Relaxed structures: P63/mmc WB2(0001) on R-3m SrSn2As2(0001)

13 cells of WB2(0001) on 7 of SrSn2As2(0001), with [2-750] along [41-50]; the film is strained by +3.3% and +3.3% in the plane and −1.6% along its normal. The learned potential PET-MAD placed the film on the substrate, for up to three pairs of terminations. DFT then relaxed up to 6 Å on each side of the interface, with the rest of the substrate held and the rest of the film rigid, and the same atoms of each slab alone.

The interface (28 As, 104 B, 28 Sn, 14 Sr and 52 W atoms), relaxed in r2SCAN+rVV10:
226
Lattice="-2.1149 10.9892 0 -8.4595 -7.3261 0 0 0 43.2" pbc="T T F"
Sn -8.461 -4.881 6.572
Sn -6.346 -1.218 6.572
Sn -2.116 -1.218 6.572
Sn -8.461 2.445 6.572
Sn -4.231 2.445 6.572
Sn -6.346 6.108 6.572
Sn -2.116 6.108 6.572
As -6.345 -3.659 7.959
As -8.46 0.005 7.959
As -4.23 0.005 7.959
As 0 0.004 7.959
As -6.345 3.668 7.959
As -2.115 3.667 7.959
As -4.23 7.331 7.959
Sr -8.46 -2.438 9.889
Sr -4.231 -2.438 9.889
Sr -6.345 1.225 9.889
Sr -2.116 1.225 9.889
Sr -8.46 4.888 9.889
Sr -4.231 4.888 9.889
Sr -2.116 8.551 9.889
As -8.459 -4.884 11.862
As -6.345 -1.221 11.862
As -2.115 -1.221 11.862
As -8.459 2.442 11.862
As -4.23 2.442 11.862
As -6.345 6.105 11.862
As -2.115 6.105 11.862
Sn -6.345 -3.663 13.218
Sn -8.459 0 13.218
Sn -4.23 0 13.218
Sn 0 0 13.218
Sn -6.345 3.663 13.218
Sn -2.115 3.663 13.218
Sn -4.23 7.326 13.218
Sn -8.459 -2.442 15.456
Sn -4.23 -2.442 15.456
Sn -6.345 1.221 15.456
Sn -2.115 1.221 15.456
Sn -8.459 4.884 15.456
Sn -4.23 4.884 15.456
Sn -2.115 8.547 15.456
As -8.459 -4.884 16.812
As -6.345 -1.221 16.812
As -2.115 -1.221 16.812
As -8.459 2.442 16.812
As -4.23 2.442 16.812
As -6.345 6.105 16.812
As -2.115 6.105 16.812
Sr -8.456 -0.006 18.715
Sr -4.208 0.013 18.742
Sr -2.124 3.648 18.75
Sr -6.323 -3.67 18.836
Sr -0.006 0.024 18.753
Sr -6.346 3.693 18.834
Sr -4.248 7.315 18.831
As -8.478 -2.496 20.615
As -6.297 1.231 20.586
As -2.128 8.583 20.566
As -4.224 -2.33 20.871
As -2.114 1.23 20.893
As -4.16 4.845 20.869
As -8.519 4.857 20.898
Sn -6.441 -1.124 22.02
Sn -8.475 2.309 22.004
Sn -2.009 6.16 22.013
Sn -2.087 -1.192 22.236
Sn -8.494 -4.887 22.268
Sn -4.201 2.439 22.257
Sn -6.352 6.172 22.405
W -2.141 1.256 24.529
W -5.771 -3.769 24.629
W -8.806 -3.429 24.599
W -4.028 -1.262 24.6
W -5.293 1.489 24.604
W -8.325 1.835 24.649
W -3.37 4.17 24.594
W -6.526 4.29 24.63
W -9.549 4.525 24.594
W -1.65 6.587 24.65
W -4.683 6.93 24.628
W -2.884 9.383 24.605
W -6.997 -0.99 24.652
B -2.312 -0.531 26.027
B -0.495 1.997 26.015
B -3.594 2.304 26.023
B -4.092 -3.078 26.062
B -7.181 -2.777 26.106
B -5.391 -0.257 26.11
B -8.479 0.035 26.109
B -6.688 2.569 26.104
B -9.769 2.852 26.11
B -1.821 4.835 26.11
B -4.912 5.12 26.06
B -7.974 5.394 26.059
B -3.104 7.644 26.106
B -7.503 -6.345 26.702
B -5.711 -3.823 26.723
B -8.803 -3.549 26.722
B -3.919 -1.274 26.708
B -2.131 1.26 26.653
B -5.21 1.55 26.726
B -3.437 4.072 26.704
B -6.515 4.364 26.722
B -4.748 6.899 26.724
B -2.961 9.438 26.727
B -7.026 -0.994 26.783
B -8.31 1.812 26.782
B -1.64 6.623 26.781
W -4.088 -3.069 28.336
W -7.184 -2.782 28.337
W -2.29 -0.532 28.318
W -5.391 -0.248 28.34
W -0.503 2.013 28.314
W -3.603 2.286 28.317
W -6.687 2.561 28.34
W -9.78 2.847 28.339
W -1.805 4.825 28.337
W -4.899 5.106 28.334
W -7.99 5.389 28.335
W -3.108 7.647 28.338
W -8.48 0.035 28.354
B -7.502 -6.352 29.877
B -7.339 -4.567 29.876
B -5.713 -3.816 29.877
B -8.804 -3.534 29.877
B -5.55 -2.031 29.876
B -8.641 -1.749 29.876
B -3.923 -1.28 29.877
B -7.014 -0.998 29.877
B -0.669 0.223 29.876
B -3.76 0.505 29.876
B -6.851 0.787 29.876
B -9.942 1.069 29.876
B -2.134 1.256 29.877
B -5.225 1.538 29.877
B -8.316 1.82 29.877
B -1.971 3.041 29.876
B -5.062 3.323 29.876
B -8.153 3.604 29.876
B -3.435 4.074 29.877
B -6.526 4.356 29.877
B -3.272 5.859 29.876
B -6.363 6.141 29.876
B -1.646 6.61 29.877
B -4.737 6.892 29.877
B -4.574 8.676 29.876
B -2.947 9.428 29.877
W -4.085 -3.064 31.418
W -7.176 -2.783 31.418
W -2.296 -0.528 31.418
W -5.387 -0.247 31.418
W -8.478 0.035 31.418
W -0.506 2.007 31.418
W -3.597 2.289 31.418
W -6.689 2.571 31.418
W -9.779 2.853 31.418
W -1.808 4.825 31.418
W -4.899 5.107 31.418
W -7.99 5.389 31.418
W -3.109 7.643 31.418
B -7.502 -6.354 32.976
B -5.713 -3.818 32.976
B -8.804 -3.536 32.976
B -3.923 -1.282 32.976
B -7.014 -1 32.976
B -2.134 1.254 32.976
B -5.224 1.536 32.976
B -8.316 1.817 32.976
B -3.435 4.071 32.976
B -6.526 4.353 32.976
B -1.645 6.607 32.976
B -4.736 6.889 32.976
B -2.947 9.425 32.976
B -4.084 -3.065 33.626
B -7.175 -2.783 33.626
B -2.295 -0.529 33.626
B -5.386 -0.247 33.626
B -8.477 0.035 33.626
B -0.505 2.007 33.626
B -3.596 2.289 33.626
B -6.687 2.571 33.626
B -9.778 2.852 33.626
B -1.807 4.825 33.626
B -4.898 5.107 33.626
B -7.989 5.388 33.626
B -3.108 7.643 33.626
W -7.498 -6.35 35.203
W -5.708 -3.814 35.203
W -8.799 -3.533 35.203
W -3.919 -1.278 35.203
W -7.009 -0.997 35.203
W -2.129 1.258 35.203
W -5.22 1.539 35.203
W -8.311 1.821 35.203
W -3.43 4.075 35.203
W -6.521 4.357 35.203
W -1.641 6.611 35.203
W -4.732 6.893 35.203
W -2.942 9.429 35.203
B -7.337 -4.569 36.718
B -4.084 -3.066 36.735
B -7.175 -2.784 36.735
B -5.547 -2.033 36.718
B -8.638 -1.751 36.718
B -2.295 -0.53 36.735
B -5.386 -0.248 36.735
B -8.477 0.033 36.735
B -0.667 0.221 36.718
B -3.758 0.503 36.718
B -6.849 0.785 36.718
B -9.94 1.066 36.718
B -0.505 2.006 36.735
B -3.596 2.288 36.735
B -6.687 2.569 36.735
B -9.778 2.851 36.735
B -1.968 3.039 36.718
B -5.059 3.321 36.718
B -8.15 3.602 36.718
B -1.807 4.824 36.735
B -4.898 5.105 36.735
B -7.989 5.387 36.735
B -3.27 5.856 36.718
B -6.361 6.138 36.718
B -3.108 7.641 36.735
B -4.571 8.674 36.718

The strained slab of P63/mmc WB2(0001) alone (104 B and 52 W atoms), relaxed in r2SCAN+rVV10:
156
Lattice="-2.1149 10.9892 0 -8.4595 -7.3261 0 0 0 25.6" pbc="T T F"
W -7.498 -6.337 6.728
W -5.709 -3.801 6.728
W -8.8 -3.519 6.728
W -3.919 -1.265 6.728
W -7.01 -0.983 6.728
W -2.13 1.271 6.728
W -5.221 1.553 6.728
W -8.312 1.835 6.728
W -3.431 4.089 6.728
W -6.522 4.37 6.728
W -1.642 6.625 6.728
W -4.733 6.906 6.728
W -2.943 9.442 6.728
B -4.087 -3.052 8.186
B -7.177 -2.77 8.186
B -2.297 -0.516 8.186
B -5.388 -0.234 8.186
B -8.479 0.047 8.186
B -0.507 2.02 8.186
B -3.598 2.302 8.186
B -6.689 2.583 8.186
B -9.78 2.865 8.186
B -1.809 4.838 8.186
B -4.9 5.119 8.186
B -7.991 5.401 8.186
B -3.11 7.655 8.186
B -7.499 -6.337 8.832
B -5.709 -3.801 8.832
B -8.8 -3.519 8.832
B -3.92 -1.265 8.832
B -7.011 -0.983 8.832
B -2.13 1.271 8.832
B -5.221 1.553 8.832
B -8.312 1.835 8.832
B -3.432 4.089 8.832
B -6.523 4.371 8.832
B -1.642 6.625 8.832
B -4.733 6.907 8.832
B -2.944 9.443 8.832
W -4.084 -3.053 10.444
W -7.175 -2.772 10.444
W -2.295 -0.517 10.444
W -5.386 -0.235 10.444
W -8.477 0.046 10.444
W -0.505 2.019 10.444
W -3.596 2.3 10.444
W -6.687 2.582 10.444
W -9.778 2.864 10.444
W -1.807 4.837 10.444
W -4.898 5.118 10.444
W -7.989 5.4 10.444
W -3.108 7.654 10.444
B -7.501 -6.34 11.986
B -7.338 -4.555 11.986
B -5.711 -3.804 11.986
B -8.802 -3.522 11.986
B -5.549 -2.019 11.986
B -8.639 -1.737 11.986
B -3.922 -1.268 11.986
B -7.013 -0.986 11.986
B -0.668 0.235 11.986
B -3.759 0.517 11.986
B -6.85 0.799 11.986
B -9.941 1.08 11.986
B -2.132 1.268 11.986
B -5.223 1.55 11.986
B -8.314 1.832 11.986
B -1.97 3.053 11.986
B -5.061 3.335 11.986
B -8.152 3.616 11.986
B -3.434 4.086 11.986
B -6.525 4.368 11.986
B -3.271 5.871 11.986
B -6.362 6.152 11.986
B -1.644 6.622 11.986
B -4.735 6.904 11.986
B -4.572 8.688 11.986
B -2.946 9.44 11.986
W -4.084 -3.052 13.527
W -7.175 -2.771 13.527
W -2.295 -0.516 13.527
W -5.386 -0.235 13.527
W -8.477 0.047 13.527
W -0.505 2.019 13.527
W -3.596 2.301 13.527
W -6.687 2.583 13.527
W -9.778 2.865 13.527
W -1.807 4.837 13.527
W -4.898 5.119 13.527
W -7.989 5.401 13.527
W -3.108 7.655 13.527
B -7.501 -6.342 15.085
B -5.711 -3.806 15.085
B -8.802 -3.525 15.085
B -3.922 -1.27 15.085
B -7.013 -0.989 15.085
B -2.132 1.266 15.085
B -5.223 1.547 15.085
B -8.314 1.829 15.085
B -3.434 4.083 15.085
B -6.525 4.365 15.085
B -1.644 6.619 15.085
B -4.735 6.901 15.085
B -2.946 9.437 15.085
B -4.083 -3.053 15.735
B -7.174 -2.771 15.735
B -2.294 -0.517 15.735
B -5.385 -0.235 15.735
B -8.475 0.047 15.735
B -0.504 2.019 15.735
B -3.595 2.301 15.735
B -6.686 2.583 15.735
B -9.777 2.864 15.735
B -1.806 4.837 15.735
B -4.896 5.119 15.735
B -7.987 5.4 15.735
B -3.107 7.655 15.735
W -7.496 -6.338 17.312
W -5.707 -3.802 17.312
W -8.798 -3.521 17.312
W -3.917 -1.266 17.312
W -7.008 -0.985 17.312
W -2.128 1.27 17.312
W -5.219 1.551 17.312
W -8.31 1.833 17.312
W -3.429 4.087 17.312
W -6.52 4.369 17.312
W -1.64 6.623 17.312
W -4.731 6.905 17.312
W -2.941 9.441 17.312
B -7.335 -4.557 18.828
B -4.083 -3.054 18.845
B -7.174 -2.772 18.845
B -5.546 -2.021 18.828
B -8.637 -1.74 18.828
B -2.293 -0.518 18.845
B -5.384 -0.237 18.845
B -8.475 0.045 18.845
B -0.665 0.233 18.828
B -3.756 0.515 18.828
B -6.847 0.797 18.828
B -9.938 1.078 18.828
B -0.504 2.018 18.845
B -3.595 2.299 18.845
B -6.686 2.581 18.845
B -9.777 2.863 18.845
B -1.967 3.051 18.828
B -5.058 3.332 18.828
B -8.149 3.614 18.828
B -1.805 4.835 18.845
B -4.896 5.117 18.845
B -7.987 5.399 18.845
B -3.268 5.868 18.828
B -6.359 6.15 18.828
B -3.107 7.653 18.845
B -4.57 8.686 18.828

The interface (28 As, 104 B, 28 Sn, 14 Sr and 52 W atoms), relaxed in r2SCAN+rVV10:
226
Lattice="-2.1149 10.9892 0 -8.4595 -7.3261 0 0 0 43.2" pbc="T T F"
Sn -8.461 -4.881 6.634
Sn -6.346 -1.218 6.634
Sn -2.116 -1.218 6.634
Sn -8.461 2.445 6.634
Sn -4.231 2.445 6.634
Sn -6.346 6.108 6.634
Sn -2.116 6.108 6.634
As -6.345 -3.659 8.021
As -8.46 0.005 8.021
As -4.23 0.005 8.021
As 0 0.004 8.021
As -6.345 3.668 8.021
As -2.115 3.667 8.021
As -4.23 7.331 8.021
Sr -8.46 -2.438 9.951
Sr -4.231 -2.438 9.951
Sr -6.345 1.225 9.951
Sr -2.116 1.225 9.951
Sr -8.46 4.888 9.951
Sr -4.231 4.888 9.951
Sr -2.116 8.551 9.951
As -8.459 -4.884 11.924
As -6.345 -1.221 11.924
As -2.115 -1.221 11.924
As -8.459 2.442 11.924
As -4.23 2.442 11.924
As -6.345 6.105 11.924
As -2.115 6.105 11.924
Sn -6.345 -3.663 13.28
Sn -8.459 0 13.28
Sn -4.23 0 13.28
Sn 0 0 13.28
Sn -6.345 3.663 13.28
Sn -2.115 3.663 13.28
Sn -4.23 7.326 13.28
Sn -8.459 -2.442 15.518
Sn -4.23 -2.442 15.518
Sn -6.345 1.221 15.518
Sn -2.115 1.221 15.518
Sn -8.459 4.884 15.518
Sn -4.23 4.884 15.518
Sn -2.115 8.547 15.518
As -8.459 -4.884 16.874
As -6.345 -1.221 16.874
As -2.115 -1.221 16.874
As -8.459 2.442 16.874
As -4.23 2.442 16.874
As -6.345 6.105 16.874
As -2.115 6.105 16.874
Sr -6.36 -3.673 18.833
Sr -8.444 -0.009 18.832
Sr -4.222 0.003 18.828
Sr -6.346 3.662 18.785
Sr -2.117 3.682 18.831
Sr -4.239 7.335 18.831
Sr -2.118 10.98 18.833
As -4.28 -2.454 20.784
As -8.462 -2.443 20.85
As -6.322 1.263 20.817
As -2.109 1.272 20.779
As -8.43 4.849 20.814
As -4.281 4.88 20.812
As -2.078 8.511 20.78
Sn -8.459 -4.912 22.148
Sn -6.329 -1.207 22.146
Sn -2.139 6.112 22.148
Sn -8.464 2.392 22.162
Sn -4.179 2.467 22.165
Sn -6.384 6.143 22.168
Sn -2.115 -1.219 22.405
B -5.531 -4.489 24.534
B -8.626 -4.224 24.522
B -6.822 -1.694 24.518
B -3.57 -0.188 24.54
B -5.032 0.837 24.539
B -8.141 1.118 24.537
B -4.887 2.621 24.509
B -7.97 2.928 24.511
B -3.233 3.38 24.53
B -6.341 3.667 24.529
B -9.445 3.949 24.543
B -6.163 5.447 24.514
B -1.455 5.93 24.522
B -4.543 6.216 24.537
B -4.387 7.992 24.537
B -2.602 10.52 24.541
B -7.143 -5.273 24.564
B -5.343 -2.723 24.565
B -8.455 -2.438 24.584
B -3.73 -1.966 24.552
B -6.656 0.116 24.564
B -9.765 0.397 24.563
B -1.947 0.558 24.55
B -1.798 2.333 24.564
B -3.107 5.169 24.559
B -2.767 8.742 24.55
W -6.998 -3.475 26.095
W -2.111 -1.217 26.117
W -5.209 -0.934 26.096
W -8.287 -0.658 26.097
W -0.317 1.325 26.096
W -3.429 1.605 26.096
W -6.514 1.895 26.095
W -9.582 2.173 26.099
W -1.625 4.143 26.095
W -4.719 4.402 26.094
W -7.791 4.702 26.096
W -2.924 6.947 26.096
W -6.011 7.218 26.097
B -5.528 -4.509 27.639
B -8.621 -4.218 27.639
B -3.741 -1.972 27.64
B -6.828 -1.69 27.638
B -1.95 0.571 27.64
B -5.046 0.852 27.638
B -8.126 1.134 27.64
B -3.253 3.389 27.638
B -6.341 3.667 27.637
B -9.426 3.954 27.637
B -1.455 5.924 27.638
B -4.551 6.195 27.636
B -2.758 8.738 27.64
B -6.995 -3.475 28.28
B -2.115 -1.218 28.295
B -5.205 -0.939 28.281
B -8.293 -0.657 28.28
B -0.325 1.319 28.283
B -3.415 1.6 28.283
B -6.506 1.879 28.282
B -9.595 2.161 28.284
B -1.627 4.135 28.281
B -4.716 4.416 28.282
B -7.808 4.699 28.283
B -2.925 6.952 28.282
B -6.019 7.232 28.283
W -5.528 -4.503 29.867
W -8.619 -4.221 29.867
W -3.738 -1.967 29.867
W -6.829 -1.685 29.867
W -1.949 0.569 29.867
W -5.04 0.85 29.867
W -8.131 1.132 29.867
W -3.25 3.386 29.867
W -6.341 3.668 29.867
W -9.432 3.95 29.867
W -1.461 5.922 29.867
W -4.552 6.204 29.867
W -2.762 8.74 29.867
B -7.155 -5.255 31.408
B -6.992 -3.47 31.408
B -5.365 -2.719 31.408
B -8.456 -2.437 31.408
B -2.112 -1.216 31.408
B -5.203 -0.934 31.408
B -8.294 -0.653 31.408
B -3.576 -0.183 31.408
B -6.667 0.099 31.408
B -9.758 0.381 31.408
B -0.322 1.32 31.408
B -3.413 1.602 31.408
B -6.504 1.883 31.408
B -9.595 2.165 31.408
B -1.786 2.353 31.408
B -4.878 2.635 31.408
B -7.968 2.917 31.408
B -1.624 4.138 31.408
B -4.714 4.419 31.408
B -7.806 4.701 31.408
B -3.088 5.171 31.408
B -6.179 5.453 31.408
B -2.925 6.955 31.408
B -6.016 7.237 31.408
B -4.389 7.989 31.408
B -2.6 10.525 31.408
W -5.528 -4.504 32.929
W -8.619 -4.223 32.929
W -3.738 -1.969 32.929
W -6.829 -1.687 32.929
W -1.949 0.567 32.929
W -5.04 0.849 32.929
W -8.131 1.131 32.929
W -3.25 3.385 32.929
W -6.341 3.667 32.929
W -9.432 3.949 32.929
W -1.461 5.921 32.929
W -4.552 6.203 32.929
W -2.762 8.739 32.929
B -6.991 -3.47 34.528
B -2.111 -1.216 34.528
B -5.202 -0.934 34.528
B -8.292 -0.652 34.528
B -0.321 1.32 34.528
B -3.412 1.602 34.528
B -6.503 1.884 34.528
B -9.594 2.165 34.528
B -1.623 4.138 34.528
B -4.713 4.42 34.528
B -7.804 4.701 34.528
B -2.924 6.956 34.528
B -6.015 7.237 34.528
B -5.526 -4.503 35.184
B -8.617 -4.221 35.184
B -3.736 -1.967 35.184
B -6.827 -1.685 35.184
B -1.947 0.569 35.184
B -5.038 0.851 35.184
B -8.129 1.133 35.184
B -3.248 3.387 35.184
B -6.339 3.669 35.184
B -9.43 3.95 35.184
B -1.459 5.923 35.184
B -4.55 6.205 35.184
B -2.76 8.741 35.184
W -6.99 -3.469 36.638
W -2.11 -1.214 36.638
W -5.201 -0.933 36.638
W -8.292 -0.651 36.638
W -0.32 1.322 36.638
W -3.411 1.603 36.638
W -6.502 1.885 36.638
W -9.593 2.167 36.638
W -1.622 4.139 36.638
W -4.713 4.421 36.638
W -7.804 4.703 36.638
W -2.923 6.957 36.638
W -6.014 7.239 36.638

The strained slab of P63/mmc WB2(0001) alone (104 B and 52 W atoms), relaxed in r2SCAN+rVV10:
156
Lattice="-2.1149 10.9892 0 -8.4595 -7.3261 0 0 0 25.6" pbc="T T F"
B -7.156 -5.259 6.733
B -5.529 -4.51 6.734
B -8.62 -4.228 6.734
B -5.367 -2.723 6.733
B -8.458 -2.442 6.733
B -3.74 -1.974 6.734
B -6.831 -1.692 6.734
B -3.577 -0.187 6.733
B -6.668 0.094 6.733
B -9.759 0.376 6.733
B -1.95 0.562 6.734
B -5.041 0.844 6.734
B -8.132 1.126 6.734
B -1.788 2.349 6.733
B -4.879 2.63 6.733
B -7.97 2.912 6.733
B -3.252 3.38 6.734
B -6.343 3.662 6.734
B -9.434 3.944 6.734
B -3.089 5.166 6.733
B -6.18 5.448 6.733
B -1.462 5.916 6.734
B -4.553 6.198 6.734
B -4.391 7.984 6.733
B -2.764 8.734 6.734
B -2.601 10.52 6.733
W -6.994 -3.476 8.3
W -2.113 -1.222 8.3
W -5.204 -0.94 8.3
W -8.295 -0.658 8.3
W -0.324 1.314 8.3
W -3.415 1.596 8.3
W -6.506 1.878 8.3
W -9.597 2.16 8.3
W -1.625 4.132 8.3
W -4.716 4.414 8.3
W -7.807 4.696 8.3
W -2.927 6.95 8.3
W -6.018 7.232 8.3
B -5.53 -4.509 9.859
B -8.621 -4.227 9.859
B -3.741 -1.973 9.859
B -6.831 -1.691 9.859
B -1.951 0.563 9.859
B -5.042 0.845 9.859
B -8.133 1.127 9.859
B -3.252 3.381 9.859
B -6.343 3.663 9.859
B -9.434 3.944 9.859
B -1.463 5.917 9.859
B -4.554 6.199 9.859
B -2.764 8.735 9.859
B -6.995 -3.476 10.485
B -2.115 -1.222 10.485
B -5.206 -0.94 10.485
B -8.297 -0.658 10.485
B -0.325 1.314 10.485
B -3.416 1.596 10.485
B -6.507 1.878 10.485
B -9.598 2.159 10.485
B -1.627 4.132 10.485
B -4.718 4.414 10.485
B -7.809 4.696 10.485
B -2.928 6.95 10.485
B -6.019 7.231 10.485
W -5.531 -4.508 12.073
W -8.622 -4.226 12.073
W -3.741 -1.972 12.073
W -6.832 -1.69 12.073
W -1.952 0.564 12.073
W -5.043 0.846 12.073
W -8.134 1.128 12.073
W -3.253 3.382 12.073
W -6.344 3.664 12.073
W -9.435 3.945 12.073
W -1.464 5.918 12.073
W -4.555 6.199 12.073
W -2.765 8.735 12.073
B -7.158 -5.259 13.614
B -6.995 -3.475 13.614
B -5.369 -2.723 13.614
B -8.46 -2.442 13.614
B -2.115 -1.221 13.614
B -5.206 -0.939 13.614
B -8.297 -0.657 13.614
B -3.579 -0.187 13.614
B -6.67 0.094 13.614
B -9.761 0.376 13.614
B -0.325 1.315 13.614
B -3.416 1.597 13.614
B -6.507 1.879 13.614
B -9.598 2.16 13.614
B -1.79 2.349 13.614
B -4.881 2.63 13.614
B -7.972 2.912 13.614
B -1.627 4.133 13.614
B -4.718 4.415 13.614
B -7.809 4.696 13.614
B -3.091 5.166 13.614
B -6.182 5.448 13.614
B -2.928 6.951 13.614
B -6.019 7.232 13.614
B -4.393 7.984 13.614
B -2.603 10.52 13.614
W -5.531 -4.509 15.135
W -8.622 -4.227 15.135
W -3.741 -1.973 15.135
W -6.832 -1.692 15.135
W -1.952 0.563 15.135
W -5.043 0.844 15.135
W -8.134 1.126 15.135
W -3.253 3.381 15.135
W -6.344 3.662 15.135
W -9.435 3.944 15.135
W -1.464 5.916 15.135
W -4.555 6.198 15.135
W -2.765 8.734 15.135
B -6.994 -3.475 16.734
B -2.114 -1.221 16.734
B -5.205 -0.939 16.734
B -8.296 -0.657 16.734
B -0.324 1.315 16.734
B -3.415 1.597 16.734
B -6.506 1.879 16.734
B -9.597 2.161 16.734
B -1.626 4.133 16.734
B -4.717 4.415 16.734
B -7.808 4.697 16.734
B -2.927 6.951 16.734
B -6.018 7.233 16.734
B -5.529 -4.508 17.39
B -8.62 -4.226 17.39
B -3.739 -1.971 17.39
B -6.83 -1.69 17.39
B -1.95 0.565 17.39
B -5.041 0.846 17.39
B -8.132 1.128 17.39
B -3.251 3.382 17.39
B -6.342 3.664 17.39
B -9.433 3.946 17.39
B -1.462 5.918 17.39
B -4.553 6.2 17.39
B -2.763 8.736 17.39
W -6.993 -3.473 18.845
W -2.113 -1.219 18.845
W -5.204 -0.937 18.845
W -8.295 -0.655 18.845
W -0.324 1.317 18.845
W -3.414 1.599 18.845
W -6.505 1.88 18.845
W -9.596 2.162 18.845
W -1.625 4.135 18.845
W -4.716 4.416 18.845
W -7.807 4.698 18.845
W -2.926 6.952 18.845
W -6.018 7.234 18.845
